Relaxed point defects in Ca3Ga2In4As6 (C2/m)

Each is one defect in a periodic cell, named by the atoms that it adds and removes. Nearby atoms may have rearranged, and its site needn't be the most stable one. Unless it was free, the lattice is the bulk crystal's, which may come from another functional.

One In vacancy (As24Ca12Ga8In15, charge -1), relaxed in r2SCAN:
59
Lattice="5.957 -6.1845 -8.6996 5.957 6.1845 -8.6996 8.329 -6.1845 8.6935" pbc="T T T"
In 10.707 -2.058 -14.47
In 10.724 -2.059 -11.715
As 11.822 -4.221 -10.574
As 8.297 -1.944 -10.562
As 12.031 -0.023 -10.571
As 8.265 1.937 -10.545
Ca 16.643 -4.123 -8.82
Ca 5.989 -6.155 -8.609
Ca 9.517 -4.04 -8.584
Ca 6.017 -2.103 -8.576
Ca 13.038 -2.102 -8.619
Ca 9.506 -0.037 -8.575
Ca 5.987 2.059 -8.584
As 17.683 -6.198 -6.894
As 14.364 -4.25 -6.862
As 7.226 4.222 -6.853
As 10.594 -6.199 -6.835
As 10.804 1.97 -6.833
As 7.255 -4.128 -6.621
As 10.65 -1.969 -6.628
As 7.087 -0.114 -6.634
In 11.904 -8.237 -5.697
In 4.746 -4.148 -5.739
In 11.924 -4.122 -5.719
In 15.483 -2.054 -5.742
Ga 4.784 0.016 -5.655
Ga 11.921 -0.033 -5.655
In 8.329 2.048 -5.729
Ga 8.317 -6.168 -5.636
Ga 15.482 -6.19 -5.647
In 8.328 -2.046 -4.36
Ga 8.352 -6.171 -3.058
Ga 15.477 -6.19 -3.063
Ga 4.747 -0.035 -3.061
Ga 11.884 0.017 -3.059
In 4.749 -4.124 -2.982
In 11.926 -4.145 -2.963
In 15.474 -2.054 -2.975
In 8.341 2.048 -2.984
In 11.921 -8.24 -2.941
As 9.418 -4.128 -2.072
As 6.027 -1.969 -2.091
As 9.585 -0.111 -2.081
As 9.446 -8.145 -1.855
As 13.055 -1.94 -1.861
As 13.075 -10.41 -1.845
As 13.274 -6.199 -1.819
As 2.505 0.023 -1.846
Ca 10.682 -6.155 -0.1
Ca 7.158 -4.045 -0.127
Ca 3.631 -2.098 -0.09
Ca 10.652 -2.117 -0.135
Ca 7.165 -0.038 -0.13
As 11.946 -8.136 1.844
As 8.206 -6.161 1.837
As 11.923 -4.227 1.83
As 8.377 -1.942 1.853
In 9.507 -4.11 2.97
In 9.534 -4.109 5.717

One In vacancy (As24Ca12Ga8In15, charge -3), relaxed in r2SCAN:
59
Lattice="5.957 -6.1845 -8.6996 5.957 6.1845 -8.6996 8.329 -6.1845 8.6935" pbc="T T T"
In 10.718 -2.064 -14.455
In 10.739 -2.053 -11.702
As 11.83 -4.228 -10.568
As 8.299 -1.935 -10.565
As 12.046 -0.009 -10.569
As 8.267 1.937 -10.55
Ca 16.652 -4.118 -8.79
Ca 5.985 -6.168 -8.645
Ca 9.514 -4.034 -8.584
Ca 6.025 -2.107 -8.568
Ca 13.056 -2.097 -8.642
Ca 9.488 -0.04 -8.57
Ca 5.973 2.066 -8.612
As 17.692 -6.212 -6.881
As 14.357 -4.251 -6.856
As 7.224 4.223 -6.852
As 10.582 -6.192 -6.841
As 7.216 -4.198 -6.762
As 7.054 -0.045 -6.751
As 10.798 1.954 -6.839
As 10.72 -1.971 -6.744
In 11.889 -8.241 -5.709
In 4.768 -4.158 -5.74
In 11.905 -4.113 -5.715
In 15.477 -2.057 -5.737
In 8.32 2.033 -5.724
Ga 8.307 -6.155 -5.638
Ga 15.488 -6.191 -5.641
Ga 11.903 -0.052 -5.631
Ga 4.813 0.01 -5.644
In 8.329 -2.07 -4.388
Ga 15.473 -6.182 -3.076
Ga 8.362 -6.148 -3.068
Ga 4.767 -0.046 -3.071
Ga 11.854 0.022 -3.058
In 11.911 -8.238 -2.955
In 4.766 -4.107 -2.988
In 11.9 -4.147 -2.962
In 15.477 -2.049 -2.977
In 8.353 2.041 -2.981
As 5.96 -1.969 -1.972
As 13.066 -10.404 -1.857
As 9.448 -8.136 -1.857
As 9.45 -4.19 -1.947
As 13.041 -1.944 -1.868
As 2.516 0.028 -1.858
As 9.62 -0.031 -1.946
As 13.27 -6.207 -1.835
Ca 10.687 -6.167 -0.062
Ca 7.155 -4.04 -0.12
Ca 3.618 -2.095 -0.073
Ca 10.646 -2.105 -0.148
Ca 7.183 -0.041 -0.137
As 11.933 -4.229 1.842
As 11.96 -8.136 1.855
As 8.193 -6.16 1.855
As 8.376 -1.94 1.857
In 9.512 -4.111 2.97
In 9.532 -4.104 5.719

One As vacancy (As23Ca12Ga8In16, charge +1), relaxed in r2SCAN:
59
Lattice="5.957 -6.1845 -8.6996 5.957 6.1845 -8.6996 8.329 -6.1845 8.6935" pbc="T T T"
In 10.693 -2.023 -14.41
In 10.716 -2.042 -11.68
As 11.841 -4.222 -10.563
As 8.268 -1.956 -10.552
As 8.353 1.966 -10.637
As 12.009 0.023 -10.55
Ca 9.566 -4.058 -8.743
Ca 16.678 -4.066 -8.69
Ca 13.059 -2.099 -8.677
Ca 9.498 0.004 -8.681
As 17.813 -6.103 -6.854
As 10.541 -6.183 -6.821
As 14.346 -4.233 -6.834
As 10.644 -1.991 -6.794
As 6.992 -0.023 -6.813
As 10.769 1.947 -6.802
As 7.21 4.281 -6.792
In 5.269 -4.028 -5.959
In 8.06 -2.318 -5.811
In 11.936 -8.258 -5.71
In 11.897 -4.118 -5.731
In 15.494 -2.058 -5.728
In 8.33 2.018 -5.692
Ga 15.55 -6.148 -5.633
Ga 4.74 0.019 -5.621
Ga 11.874 -0.013 -5.61
Ga 8.546 -6.505 -5.386
In 4.836 -4.108 -3.174
Ga 15.503 -6.16 -3.089
Ga 4.741 0.006 -3.056
Ga 11.9 -0.001 -3.059
In 11.907 -8.224 -2.978
In 11.887 -4.107 -3.006
In 8.297 -2.085 -3.049
In 15.492 -2.044 -2.996
In 8.331 2.053 -2.962
Ga 8.312 -6.169 -2.893
As 13.042 -10.402 -1.864
As 13.239 -6.145 -1.918
As 13.045 -1.959 -1.879
As 5.882 -1.948 -1.873
As 9.646 -0.04 -1.912
As 9.469 -8.148 -1.837
As 9.466 -4.199 -1.841
As 2.489 0.027 -1.819
Ca 14.203 -8.185 -0.097
Ca 10.712 -6.176 0.022
Ca 7.116 -4.065 -0.002
Ca 14.3 -4.094 -0.047
Ca 3.565 -2.118 -0.032
Ca 10.732 -2.101 0.026
Ca 7.164 -0.01 -0.024
Ca 14.22 -0.031 -0.049
As 11.985 -8.126 1.863
As 8.155 -6.191 1.863
As 11.971 -4.211 1.862
As 8.415 -1.931 1.867
In 9.504 -4.135 2.967
In 9.525 -4.118 5.698

One As vacancy (As23Ca12Ga8In16, charge -1), relaxed in r2SCAN:
59
Lattice="5.957 -6.1845 -8.6996 5.957 6.1845 -8.6996 8.329 -6.1845 8.6935" pbc="T T T"
In 10.815 -2.017 -14.402
In 10.758 -2.062 -11.653
As 8.293 -1.933 -10.568
As 11.839 -4.264 -10.5
As 12.05 -0.008 -10.491
As 8.307 1.949 -10.548
Ca 9.451 -3.989 -8.675
Ca 16.643 -4.07 -8.638
Ca 13.095 -2.137 -8.644
Ca 9.55 -0.004 -8.624
As 7.094 -4.145 -6.898
As 17.749 -6.179 -6.828
As 10.783 -2.09 -6.796
As 7.009 0.051 -6.831
As 10.804 2.019 -6.781
As 7.314 4.364 -6.83
As 14.208 -4.26 -6.748
In 11.927 -7.915 -5.926
In 11.253 -4.94 -5.883
Ga 15.486 -6.163 -5.654
Ga 8.543 -5.873 -5.669
In 4.732 -4.095 -5.699
In 15.421 -2.099 -5.708
In 8.314 -2.03 -5.748
In 8.331 2.136 -5.713
Ga 4.784 0.011 -5.606
Ga 11.919 -0.037 -5.626
In 11.86 -4.217 -3.212
In 11.891 -8.223 -3.128
Ga 15.455 -6.177 -3.088
Ga 8.317 -6.144 -3.068
Ga 4.772 0.004 -3.054
Ga 11.915 -0.009 -3.089
In 4.803 -4.14 -2.956
In 8.346 -2.075 -2.994
In 15.526 -2.045 -2.973
In 8.33 2.082 -2.966
As 13.019 -2.031 -1.99
As 13.005 -10.393 -1.905
As 9.48 -8.124 -1.863
As 13.218 -6.169 -1.887
As 9.678 0.002 -1.883
As 9.48 -4.206 -1.825
As 5.908 -1.934 -1.834
As 2.569 -0.002 -1.776
Ca 14.251 0.009 -0.051
Ca 14.242 -8.248 -0.038
Ca 10.732 -6.172 -0.019
Ca 7.166 -4.082 0.045
Ca 14.293 -4.075 -0.031
Ca 3.584 -2.173 -0.007
Ca 10.761 -2.132 -0.024
Ca 7.307 -0.032 -0.002
As 11.932 -8.108 1.891
As 8.203 -6.185 1.889
As 12.021 -4.215 1.897
As 8.513 -2 1.878
In 9.573 -4.157 3.019
In 9.538 -4.137 5.755

One As vacancy (As23Ca12Ga8In16, charge -3), relaxed in r2SCAN:
59
Lattice="5.957 -6.1845 -8.6996 5.957 6.1845 -8.6996 8.329 -6.1845 8.6935" pbc="T T T"
In 10.752 -2.071 -14.405
In 10.752 -2.039 -11.648
As 11.851 -4.244 -10.511
As 8.294 -1.941 -10.541
As 12.086 0.003 -10.524
As 8.3 1.958 -10.536
Ca 16.673 -4.062 -8.671
Ca 13.189 -6.176 -8.612
Ca 9.526 -4.026 -8.579
Ca 13.095 -2.112 -8.64
Ca 9.564 0.005 -8.645
As 7.162 -4.221 -6.894
As 7.16 4.201 -6.899
As 17.741 -6.183 -6.811
As 14.369 -4.19 -6.767
As 10.768 -1.944 -6.786
As 6.978 0.001 -6.817
As 10.775 1.94 -6.8
In 11.562 -4.622 -6.083
In 11.551 -7.771 -6.033
Ga 8.91 -6.213 -5.904
In 4.794 -4.111 -5.709
In 8.304 -2.088 -5.738
In 15.481 -2.046 -5.671
In 8.315 2.076 -5.735
Ga 15.479 -6.179 -5.642
Ga 4.775 0.008 -5.594
Ga 11.86 0.002 -5.612
In 11.875 -4.171 -3.253
In 11.874 -8.225 -3.222
Ga 8.386 -6.177 -3.215
Ga 15.453 -6.177 -3.062
Ga 11.906 0.005 -3.062
In 8.34 -2.083 -2.973
Ga 4.768 0.009 -3.033
In 8.343 2.091 -2.968
In 4.799 -4.131 -2.95
In 15.508 -2.027 -2.924
As 13.014 -10.378 -1.892
As 13.198 -6.186 -1.905
As 13.012 -1.998 -1.923
As 9.651 -0.001 -1.851
As 9.49 -8.155 -1.817
As 9.49 -4.212 -1.829
As 5.895 -1.926 -1.804
As 2.583 0.003 -1.736
Ca 14.26 -8.28 -0.021
Ca 10.72 -6.189 -0.045
Ca 14.251 -4.1 -0.026
Ca 10.717 -2.127 0.021
Ca 14.248 0 -0.008
Ca 7.153 -4.067 0.062
Ca 3.568 -2.153 0.11
As 11.962 -8.098 1.906
As 8.178 -6.181 1.915
As 11.953 -4.251 1.904
As 8.404 -1.974 1.926
In 9.51 -4.126 3.025
In 9.547 -4.145 5.778

One As vacancy (As23Ca12Ga8In16, charge -2, atomic moments summing to 0.5 μB), relaxed in r2SCAN:
59
Lattice="5.957 -6.1845 -8.6996 5.957 6.1845 -8.6996 8.329 -6.1845 8.6935" pbc="T T T"
In 10.761 -2.061 -14.405
In 10.752 -2.044 -11.648
As 11.841 -4.253 -10.498
As 8.293 -1.943 -10.547
As 12.068 0 -10.506
As 8.301 1.954 -10.541
Ca 13.234 -6.197 -8.667
Ca 16.671 -4.063 -8.673
Ca 13.098 -2.113 -8.655
Ca 9.496 -4.034 -8.61
Ca 9.556 -0.001 -8.644
As 7.139 -4.202 -6.902
As 7.181 4.23 -6.895
As 17.741 -6.181 -6.82
As 14.334 -4.211 -6.772
As 10.774 -2.008 -6.789
As 6.991 0.003 -6.822
As 10.772 1.981 -6.783
In 11.677 -7.753 -6.011
Ga 8.81 -6.129 -5.869
In 11.622 -4.621 -5.947
In 4.779 -4.113 -5.705
In 8.296 -2.086 -5.739
In 15.466 -2.052 -5.684
In 8.302 2.09 -5.727
Ga 15.487 -6.185 -5.646
Ga 4.776 0.006 -5.603
Ga 11.885 -0.002 -5.609
In 11.862 -8.21 -3.205
Ga 8.353 -6.18 -3.186
In 11.862 -4.175 -3.158
Ga 15.457 -6.177 -3.069
Ga 11.906 0.002 -3.067
In 4.8 -4.136 -2.951
In 8.337 -2.085 -2.979
Ga 4.768 0.006 -3.041
In 8.333 2.086 -2.966
In 15.512 -2.039 -2.941
As 13.005 -10.371 -1.922
As 13.206 -6.184 -1.897
As 13.017 -1.998 -1.936
As 9.66 -0.004 -1.866
As 9.485 -8.152 -1.831
As 9.475 -4.218 -1.823
As 5.893 -1.931 -1.812
As 2.571 -0.001 -1.756
Ca 14.252 -8.276 -0.031
Ca 10.715 -6.193 -0.03
Ca 14.267 -4.1 -0.02
Ca 10.729 -2.129 0.017
Ca 14.244 0.009 -0.02
Ca 7.149 -4.072 0.059
Ca 3.561 -2.156 0.075
As 11.954 -8.111 1.901
As 8.178 -6.184 1.905
As 11.969 -4.244 1.897
As 8.43 -1.984 1.91
In 9.526 -4.137 3.017
In 9.546 -4.143 5.763

One interstitial Ca atom (As24Ca13Ga8In16, charge +2), relaxed in r2SCAN:
61
Lattice="5.957 -6.1845 -8.6996 5.957 6.1845 -8.6996 8.329 -6.1845 8.6935" pbc="T T T"
Ca 12.015 -0.005 -13.538
In 10.662 -2.197 -11.652
As 12.076 -0.005 -10.694
As 11.879 -4.271 -10.575
As 8.258 -1.956 -10.599
As 8.259 1.962 -10.595
Ca 9.53 -4.075 -8.712
Ca 16.701 -4.105 -8.736
Ca 13.121 -2.139 -8.743
Ca 9.49 -0.001 -8.714
As 10.741 -6.186 -6.961
As 14.403 -4.23 -6.87
As 10.792 -1.949 -6.887
As 7 -0.003 -6.892
As 10.791 1.944 -6.89
As 17.801 -6.183 -6.768
As 7.197 -4.236 -6.798
As 7.202 4.236 -6.797
In 11.966 -4.093 -5.762
In 4.599 -3.844 -5.756
In 8.355 -2.034 -5.764
In 15.436 -2.018 -5.758
In 8.354 2.025 -5.768
In 4.596 3.836 -5.764
Ga 8.7 -6.187 -5.708
Ga 15.507 -6.19 -5.654
Ga 11.907 -0.003 -5.672
Ga 4.805 -0.008 -5.635
Ga 15.467 -6.181 -3.123
Ga 4.764 0.002 -3.087
Ga 11.918 0.005 -3.125
In 11.957 -8.257 -3.037
Ga 8.533 -6.178 -3.046
In 11.956 -4.106 -3.036
In 8.351 -2.017 -3.041
In 15.492 -2.026 -3.024
In 8.35 2.028 -3.043
In 4.712 -3.99 -2.945
As 13.053 -10.426 -1.906
As 9.502 -8.183 -1.921
As 13.238 -6.183 -1.921
As 9.501 -4.178 -1.918
As 5.924 -1.913 -1.874
As 13.056 -1.94 -1.906
As 2.546 0.003 -1.88
As 9.696 0.003 -1.898
Ca 10.657 -6.185 -0.162
Ca 14.277 -8.279 -0.066
Ca 14.272 -4.099 -0.068
Ca 7.162 -4.049 -0.037
Ca 3.573 -2.11 -0.016
Ca 10.749 -2.081 -0.04
Ca 7.255 0 -0.042
As 11.91 -8.017 1.764
As 8.155 -6.187 1.778
As 11.91 -4.364 1.761
As 8.45 -1.962 1.829
In 9.481 -4.177 2.942
In 6.01 -2.1 2.935
In 9.533 -4.151 5.676
Ca 8.362 -6.186 8.629

One interstitial Ca atom (As24Ca13Ga8In16, charge +1, atomic moments summing to 0.6 μB), relaxed in r2SCAN:
61
Lattice="5.957 -6.1845 -8.6996 5.957 6.1845 -8.6996 8.329 -6.1845 8.6935" pbc="T T T"
Ca 12.239 -0.005 -13.496
In 10.662 -2.145 -11.661
As 11.873 -4.248 -10.59
As 8.248 -1.95 -10.609
As 12.004 -0.003 -10.592
As 8.252 1.957 -10.612
Ca 9.524 -4.064 -8.749
Ca 16.71 -4.121 -8.707
Ca 13.1 -2.125 -8.732
Ca 9.49 -0.001 -8.709
As 10.822 -6.188 -7.102
As 7.159 -4.201 -6.912
As 14.39 -4.232 -6.867
As 10.776 -1.961 -6.878
As 7 -0.001 -6.866
As 10.775 1.951 -6.878
As 7.168 4.198 -6.9
As 17.795 -6.182 -6.765
In 11.943 -8.259 -5.771
Ga 8.79 -6.178 -5.801
In 11.944 -4.123 -5.772
In 4.652 -3.892 -5.769
In 8.328 -2.068 -5.773
In 15.434 -2.028 -5.756
In 8.332 2.058 -5.769
In 4.648 3.888 -5.773
Ga 15.495 -6.189 -5.654
Ga 11.894 -0.006 -5.676
Ga 4.801 -0.001 -5.618
Ga 15.457 -6.179 -3.129
Ga 4.769 0.004 -3.081
Ga 11.906 0.002 -3.139
In 11.915 -8.253 -3.032
Ga 8.557 -6.181 -2.96
In 11.915 -4.116 -3.031
In 4.714 -4.037 -2.959
In 8.358 -2.057 -3.038
In 15.477 -2.031 -3.024
In 8.361 2.065 -3.033
As 13.033 -10.428 -1.927
As 13.225 -6.185 -1.929
As 5.92 -1.933 -1.893
As 13.035 -1.943 -1.924
As 2.538 0 -1.889
As 9.69 -0.001 -1.921
As 9.519 -8.208 -1.806
As 9.516 -4.153 -1.811
Ca 14.263 -8.268 -0.069
Ca 10.672 -6.186 -0.101
Ca 14.262 -4.106 -0.069
Ca 7.284 -0.001 -0.1
Ca 7.142 -4.06 -0.03
Ca 3.569 -2.124 -0.047
Ca 10.757 -2.07 -0.007
As 11.918 -8.032 1.806
As 8.152 -6.186 1.795
As 11.917 -4.34 1.8
As 8.434 -1.958 1.84
In 9.479 -4.167 2.947
In 9.521 -4.148 5.679
Ca 8.346 -6.185 8.626

One interstitial In atom (As24Ca12Ga8In17, charge +1), relaxed in r2SCAN:
61
Lattice="5.957 -6.1845 -8.6996 5.957 6.1845 -8.6996 8.329 -6.1845 8.6935" pbc="T T T"
In 10.663 -2.057 -11.736
As 11.782 -4.232 -10.616
As 8.211 -1.951 -10.64
As 8.214 1.962 -10.635
As 11.906 0.014 -10.547
Ca 9.459 -4.055 -8.765
Ca 9.404 -0.006 -8.757
Ca 16.64 -4.093 -8.741
Ca 13.022 -2.113 -8.75
As 7.066 -4.124 -6.988
As 7.067 4.109 -6.975
As 10.611 -6.194 -6.938
As 17.667 -6.183 -6.879
As 14.328 -4.224 -6.891
As 10.688 -1.936 -6.893
As 6.936 -0.009 -6.877
As 10.689 1.916 -6.902
In 4.665 -4.103 -5.767
In 11.924 -4.022 -5.819
In 8.248 -2.052 -5.756
In 15.419 -2.028 -5.777
In 8.256 2.028 -5.755
In 4.661 4.096 -5.768
In 8.074 -6.186 -5.66
Ga 15.437 -6.185 -5.668
Ga 4.703 -0.005 -5.669
Ga 11.849 -0.008 -5.696
Ga 10.573 -6.187 -4.229
Ga 11.83 0.008 -3.162
Ga 15.431 -6.173 -3.139
Ga 4.694 0.008 -3.121
In 11.902 -8.323 -3.012
In 4.708 -4.096 -3.033
In 11.908 -4.041 -3.004
In 8.268 -2.046 -3.023
In 15.44 -2.03 -3.044
In 8.267 2.047 -3.02
Ga 8.2 -6.172 -2.9
As 12.997 -10.473 -1.93
As 9.414 -8.181 -1.864
As 13.194 -6.179 -1.946
As 9.409 -4.182 -1.859
As 5.832 -1.933 -1.907
As 12.993 -1.89 -1.93
As 2.478 -0.003 -1.883
As 9.62 -0.003 -1.926
Ca 14.204 -8.256 -0.095
Ca 14.214 -4.128 -0.076
Ca 3.503 -2.132 -0.059
Ca 7.147 0.004 -0.088
Ca 10.638 -6.186 -0.038
Ca 7.065 -4.06 -0.04
Ca 10.682 -2.09 -0.032
Ca 14.245 -0.013 -0.029
As 11.896 -8.121 1.806
As 8.111 -6.184 1.79
As 11.895 -4.254 1.805
As 8.376 -1.952 1.815
In 9.463 -4.158 2.924
In 5.966 -2.188 2.883
In 9.489 -4.148 5.658

One interstitial In atom (As24Ca12Ga8In17, charge +3), loosely relaxed in r2SCAN:
61
Lattice="5.957 -6.1845 -8.6996 5.957 6.1845 -8.6996 8.329 -6.1845 8.6935" pbc="T T T"
In 10.627 -2.045 -14.437
In 10.771 -2.036 -11.718
As 11.907 -4.208 -10.607
As 8.303 -1.937 -10.594
As 8.296 1.923 -10.609
As 12.003 -0.002 -10.5
Ca 19.599 -6.189 -8.655
Ca 16.607 -4.025 -8.701
Ca 9.777 -3.664 -8.729
Ca 13.161 -2.085 -8.686
Ca 9.52 0 -8.695
In 8.27 -6.196 -8.338
As 7.027 0.003 -6.888
As 10.46 -6.179 -6.764
As 17.535 -6.187 -6.754
As 14.308 -4.27 -6.845
As 10.844 -1.874 -6.778
As 10.835 1.884 -6.792
As 7.231 -4.309 -6.73
As 7.226 4.306 -6.711
In 11.888 -8.283 -5.739
In 4.676 -4.148 -5.741
In 11.896 -4.082 -5.73
In 15.468 -2.092 -5.746
In 8.377 -2.006 -5.74
In 8.38 2.006 -5.729
Ga 15.334 -6.199 -5.561
Ga 4.818 -0.005 -5.65
Ga 12.032 0.01 -5.588
Ga 8.33 -6.184 -5.306
Ga 4.94 0.002 -3.134
Ga 11.93 0.011 -3.084
In 11.895 -8.187 -3.006
Ga 15.444 -6.193 -3.049
In 4.819 -4.152 -3.024
In 11.901 -4.181 -2.999
In 8.402 -2.091 -3.01
In 15.431 -2.141 -3.024
In 8.387 2.087 -2.995
Ga 8.313 -6.183 -2.853
As 2.587 -0.016 -2.217
As 13.008 -10.371 -1.891
As 5.969 -1.973 -1.923
As 13.008 -1.99 -1.903
As 9.694 -0.003 -1.919
As 9.495 -8.147 -1.833
As 13.232 -6.188 -1.844
As 9.497 -4.222 -1.833
Ca 3.821 -2.526 -0.087
Ca 7.196 -0.003 -0.072
Ca 14.28 -8.293 -0.03
Ca 10.747 -6.183 0.015
Ca 7.201 -4.108 0.014
Ca 14.277 -4.08 -0.036
Ca 10.646 -2.164 -0.004
As 8.242 -6.186 1.849
As 11.98 -8.133 1.877
As 11.98 -4.243 1.872
As 8.35 -1.938 1.863
In 9.518 -4.112 2.969
In 9.482 -4.057 5.693

One interstitial In atom (As24Ca12Ga8In17, charge -1), relaxed in r2SCAN:
61
Lattice="5.957 -6.1845 -8.6996 5.957 6.1845 -8.6996 8.329 -6.1845 8.6935" pbc="T T T"
In 10.701 -2.023 -11.748
As 11.81 -4.219 -10.61
As 8.249 -1.955 -10.628
As 8.234 1.938 -10.638
As 11.884 0.024 -10.422
Ca 9.484 -4.09 -8.751
Ca 16.69 -4.102 -8.752
Ca 13.036 -2.123 -8.709
Ca 9.409 -0.004 -8.7
As 7.107 -4.103 -7.105
As 7.114 4.086 -7.102
As 10.654 -6.198 -6.972
As 17.688 -6.184 -6.896
As 14.391 -4.228 -6.894
As 10.718 -1.948 -6.89
As 10.721 1.928 -6.888
As 6.982 0.001 -6.848
In 11.958 -4.086 -5.851
In 4.735 -4.099 -5.796
In 8.261 -2.113 -5.791
In 15.457 -2.027 -5.772
In 8.268 2.101 -5.781
In 4.726 4.099 -5.808
Ga 15.474 -6.189 -5.667
Ga 4.753 -0.004 -5.664
Ga 11.859 -0.012 -5.698
In 6.984 -6.197 -5.204
Ga 10.195 -6.203 -4.448
Ga 11.858 0.003 -3.172
In 11.828 -8.185 -3.066
Ga 15.469 -6.19 -3.136
In 11.829 -4.193 -3.069
Ga 4.733 0.013 -3.122
In 4.74 -4.109 -3.038
In 8.293 -2.078 -3.044
In 15.439 -2.063 -3.041
In 8.293 2.089 -3.033
Ga 8.253 -6.169 -2.765
As 12.981 -10.422 -1.984
As 12.976 -1.954 -1.986
As 9.626 0.004 -1.975
As 13.228 -6.189 -1.946
As 5.868 -1.929 -1.903
As 2.496 -0.007 -1.924
As 9.438 -4.139 -1.751
As 9.442 -8.213 -1.744
Ca 14.216 -8.24 -0.087
Ca 14.218 -4.126 -0.1
Ca 3.533 -2.106 -0.057
Ca 10.718 -2.065 -0.056
Ca 7.171 0.007 -0.065
Ca 14.28 -0.01 -0.111
Ca 10.675 -6.175 -0.045
Ca 7.082 -4.05 0.001
As 11.916 -8.095 1.814
As 8.138 -6.185 1.805
As 11.92 -4.28 1.811
As 8.439 -1.955 1.802
In 9.504 -4.161 2.928
In 6.007 -2.125 2.853
In 9.488 -4.126 5.662

One interstitial In atom (As24Ca12Ga8In17, charge -3), relaxed in r2SCAN:
61
Lattice="5.957 -6.1845 -8.6996 5.957 6.1845 -8.6996 8.329 -6.1845 8.6935" pbc="T T T"
In 10.717 -2.04 -11.747
As 11.838 -4.234 -10.613
As 8.26 -1.987 -10.649
As 8.236 1.894 -10.617
As 11.881 0.007 -10.415
Ca 16.791 -4.156 -8.777
Ca 9.5 -4.151 -8.739
Ca 13.043 -2.136 -8.715
Ca 9.405 -0.068 -8.672
As 6.998 -4.075 -7.288
As 7.141 4.074 -7.067
As 10.762 -6.188 -7.03
As 17.696 -6.222 -6.866
As 14.507 -4.273 -6.936
As 10.765 -1.994 -6.891
As 10.727 1.885 -6.876
As 7.051 -0.149 -6.808
In 12.094 -4.119 -5.874
In 4.747 -4.11 -5.797
In 15.486 -2.066 -5.762
In 8.255 2.016 -5.792
In 4.754 4.069 -5.799
In 8.415 -2.515 -5.692
Ga 4.837 -0.047 -5.655
Ga 11.858 -0.043 -5.658
Ga 15.478 -6.24 -5.649
In 6.939 -6.148 -5.193
Ga 9.641 -5.258 -4.762
In 11.176 -7.252 -3.435
Ga 15.433 -6.216 -3.121
In 11.86 -4.075 -3.094
Ga 4.761 -0.014 -3.116
Ga 11.91 0.05 -3.125
In 4.74 -4.128 -3.027
In 8.292 -2.079 -2.992
In 15.447 -2.11 -3.024
In 8.345 2.083 -3.036
Ga 8.322 -6.28 -2.724
As 12.985 -10.393 -2.002
As 13.181 -6.114 -1.957
As 5.863 -1.962 -1.867
As 12.998 -1.936 -1.948
As 2.53 -0.061 -1.931
As 9.649 -0.008 -1.945
As 9.452 -4.153 -1.703
As 9.467 -8.299 -1.626
Ca 14.129 -8.251 -0.263
Ca 14.271 -0.025 -0.158
Ca 7.202 -0.019 -0.073
Ca 10.684 -6.189 -0.021
Ca 14.254 -4.172 -0.028
Ca 7.089 -4.084 0.034
Ca 3.574 -2.098 0.02
Ca 10.728 -2.096 -0.027
As 11.942 -8.098 1.84
As 8.145 -6.221 1.841
As 11.955 -4.322 1.847
As 8.451 -2.016 1.832
In 5.996 -2.161 2.911
In 9.536 -4.203 2.974
In 9.454 -4.181 5.704

One interstitial In atom (As24Ca12Ga8In17, charge +2, atomic moments summing to 0.6 μB), loosely relaxed in r2SCAN:
61
Lattice="5.957 -6.1845 -8.6996 5.957 6.1845 -8.6996 8.329 -6.1845 8.6935" pbc="T T T"
In 10.653 -2.059 -14.418
In 10.77 -2.039 -11.703
As 11.931 -4.21 -10.612
As 8.303 -1.949 -10.584
As 8.297 1.928 -10.59
As 12.029 -0.001 -10.507
Ca 16.605 -4.011 -8.675
Ca 9.762 -3.721 -8.728
Ca 5.973 -2.137 -8.694
Ca 13.155 -2.086 -8.683
Ca 9.537 -0.003 -8.709
Ca 5.964 2.127 -8.7
Ca 19.499 -6.186 -8.618
In 8.091 -6.184 -8.491
As 10.418 -6.182 -6.872
As 7.072 0.001 -6.936
As 14.295 -4.271 -6.838
As 10.826 -1.896 -6.782
As 10.819 1.897 -6.798
As 17.519 -6.185 -6.687
As 7.22 -4.237 -6.727
As 7.222 4.24 -6.722
In 11.851 -8.251 -5.745
In 4.7 -4.133 -5.714
In 11.859 -4.122 -5.737
In 15.454 -2.092 -5.732
In 8.357 -1.992 -5.701
Ga 4.87 -0.008 -5.707
In 8.362 1.99 -5.699
Ga 12 0.004 -5.601
Ga 15.316 -6.195 -5.533
Ga 8.311 -6.185 -5.395
Ga 5.04 0.004 -3.211
Ga 11.932 0.01 -3.087
In 11.906 -8.184 -3
Ga 15.435 -6.194 -3.022
In 11.91 -4.187 -2.993
In 4.817 -4.141 -2.999
In 8.431 -2.063 -2.972
In 15.467 -2.117 -3.012
In 8.428 2.072 -2.968
Ga 8.322 -6.179 -2.913
As 2.723 -0.024 -2.339
As 13.019 -10.374 -1.903
As 5.983 -1.966 -1.909
As 13.023 -1.988 -1.913
As 9.499 -8.13 -1.833
As 13.231 -6.189 -1.81
As 9.499 -4.232 -1.834
As 9.731 0.002 -1.847
Ca 3.793 -2.464 -0.066
Ca 7.173 -0.001 -0.055
Ca 10.744 -6.183 0.031
Ca 7.194 -4.103 0.019
Ca 10.644 -2.176 0.023
As 11.974 -8.137 1.881
As 8.229 -6.187 1.859
As 11.974 -4.241 1.876
As 8.337 -1.935 1.877
In 9.506 -4.112 2.985
In 9.52 -4.097 5.708
